Relaxed structures: Y2IrRh3Ge4

In Y2IrRh3Ge4, one Ge atom in 12 (next to 1 Ge and 4 Rh) was replaced by In or Bi. All runs used one cell of 30 atoms, in which the atoms and the lattice relaxed.

Y2IrRh3Ge4 (C222), relaxed in r2SCAN:
{"group": "C222", "cell": {"a": 5.818, "b": 5.82, "c": 10.298}, "sites": [["Ge", "4k", 0.25, 0.25, 0.1273], ["Ge", "4k", 0.25, 0.25, 0.371], ["Ir", "2d", 0, 0, 0.5], ["Rh", "2a", 0, 0, 0], ["Rh", "2b", 0, 0.5, 0], ["Rh", "2c", 0, 0.5, 0.5], ["Y", "4k", 0.25, 0.25, 0.748]]}

Y2IrRh3Ge4 (C222), relaxed in PBEsol:
{"group": "C222", "cell": {"a": 5.775, "b": 5.776, "c": 10.267}, "sites": [["Ge", "4k", 0.25, 0.25, 0.1279], ["Ge", "4k", 0.25, 0.25, 0.3701], ["Ir", "2d", 0, 0, 0.5], ["Rh", "2a", 0, 0, 0], ["Rh", "2b", 0, 0.5, 0], ["Rh", "2c", 0, 0.5, 0.5], ["Y", "4k", 0.25, 0.25, 0.748]]}

In substituting for Ge (next to 1 Ge and 4 Rh) in Y2IrRh3Ge4 (C222), 1 in 12, relaxed in r2SCAN:
30
Lattice="4.1357 4.1363 0 -4.1364 8.2732 0 0 0 10.3661" pbc="T T T"
Rh -0.014 4.201 0.117
Rh 2.005 6.22 0.12
Rh -2.006 10.326 0.12
Rh 0.013 12.345 0.117
Ge 2.068 4.136 1.338
Ge -2.037 8.238 1.322
Ge 2.036 8.308 1.322
Y 0 2.068 2.588
Y -0.007 6.208 2.613
Y 0.006 10.338 2.613
Ge 2.068 4.136 3.848
Ge -2.048 8.251 3.843
Ge 2.047 8.295 3.843
Ir -0.009 4.152 5.141
Rh 2.053 6.214 5.139
Ir -4.128 8.258 5.141
Rh -2.054 10.332 5.139
Rh -2.068 6.205 5.204
Ir 0 8.273 5.203
Ge 0 2.068 6.405
Ge 0.014 6.192 6.514
Ge -0.014 10.354 6.514
Y 2.068 4.136 7.661
Y -2.028 8.233 7.737
Y 2.027 8.313 7.737
In 0 2.068 9.002
Ge 0.03 6.177 9.062
Ge -0.03 10.369 9.062
Rh -2.068 6.205 10.329
Rh 0 8.273 10.333

In substituting for Ge (next to 1 Ge and 4 Rh) in Y2IrRh3Ge4 (C222), 1 in 12, relaxed in PBEsol:
30
Lattice="4.1033 4.1037 0 -4.1056 8.2097 0 0 0 10.3371" pbc="T T T"
Rh -0.014 4.162 0.118
Rh 1.996 6.172 0.12
Rh -1.999 10.246 0.12
Rh 0.011 12.256 0.118
Ge 2.051 4.104 1.344
Ge -2.018 8.17 1.325
Ge 2.014 8.247 1.325
Y 0 2.052 2.587
Y -0.008 6.16 2.606
Y 0.004 10.258 2.606
Ge 2.051 4.104 3.827
Ge -2.031 8.186 3.821
Ge 2.027 8.232 3.821
Ir -0.011 4.122 5.126
Rh 2.035 6.166 5.125
Ir -4.096 8.193 5.126
Rh -2.038 10.251 5.125
Rh -2.053 6.157 5.193
Ir -0.002 8.209 5.193
Ge 0 2.052 6.393
Ge 0.014 6.143 6.509
Ge -0.017 10.275 6.509
Y 2.051 4.104 7.639
Y -2.014 8.17 7.715
Y 2.01 8.248 7.715
In 0 2.052 8.959
Ge 0.034 6.124 9.031
Ge -0.037 10.294 9.031
Rh -2.053 6.157 10.293
Rh -0.002 8.209 10.297

Bi substituting for Ge (next to 1 Ge and 4 Rh) in Y2IrRh3Ge4 (C222), 1 in 12, relaxed in r2SCAN:
30
Lattice="4.132 4.1305 0 -4.1343 8.2633 0 0 0 10.4673" pbc="T T T"
Rh -0.013 4.192 0.156
Rh 2.005 6.209 0.158
Rh -2.008 10.316 0.158
Rh 0.01 12.333 0.156
Ge 2.066 4.131 1.393
Ge -2.017 8.211 1.353
Ge 2.014 8.314 1.353
Y -0.008 6.201 2.642
Y 0.005 10.324 2.642
Y 0 2.066 2.658
Ge 2.066 4.131 3.885
Ge -2.03 8.226 3.882
Ge 2.026 8.299 3.882
Ir -0.015 4.171 5.164
Rh 2.027 6.212 5.167
Rh -2.03 10.313 5.167
Ir 0.012 12.354 5.164
Rh -2.068 6.197 5.268
Ir -0.002 8.263 5.271
Ge 0 2.066 6.346
Ge 0.012 6.183 6.601
Ge -0.015 10.342 6.601
Y 2.066 4.131 7.686
Y -2.008 8.204 7.793
Y 2.005 8.321 7.793
Bi 0 2.066 9.032
Ge 0.023 6.174 9.153
Ge -0.026 10.351 9.153
Rh -2.068 6.197 10.432
Rh -0.002 8.263 10.433

Bi substituting for Ge (next to 1 Ge and 4 Rh) in Y2IrRh3Ge4 (C222), 1 in 12, relaxed in PBEsol:
30
Lattice="4.1009 4.1 0 -4.1048 8.2038 0 0 0 10.4273" pbc="T T T"
Rh -0.014 4.159 0.151
Rh 1.992 6.165 0.152
Rh -1.997 10.24 0.152
Rh 0.009 12.246 0.151
Ge 2.05 4.101 1.393
Ge -2 8.149 1.355
Ge 1.995 8.256 1.355
Y -0.001 2.051 2.648
Y -0.01 6.157 2.633
Y 0.004 10.248 2.633
Ge 2.05 4.101 3.862
Ge -2.014 8.165 3.857
Ge 2.009 8.24 3.857
Ir -0.017 4.143 5.146
Rh 2.01 6.167 5.149
Rh -2.015 10.238 5.149
Ir 0.012 12.262 5.146
Rh -2.053 6.153 5.251
Ir -0.003 8.203 5.255
Ge -0.001 2.051 6.332
Ge 0.011 6.138 6.587
Ge -0.017 10.268 6.587
Y 2.05 4.101 7.663
Y -1.995 8.145 7.766
Y 1.989 8.26 7.766
Bi -0.001 2.051 8.992
Ge 0.026 6.126 9.11
Ge -0.031 10.279 9.11
Rh -2.053 6.153 10.387
Rh -0.003 8.203 10.388
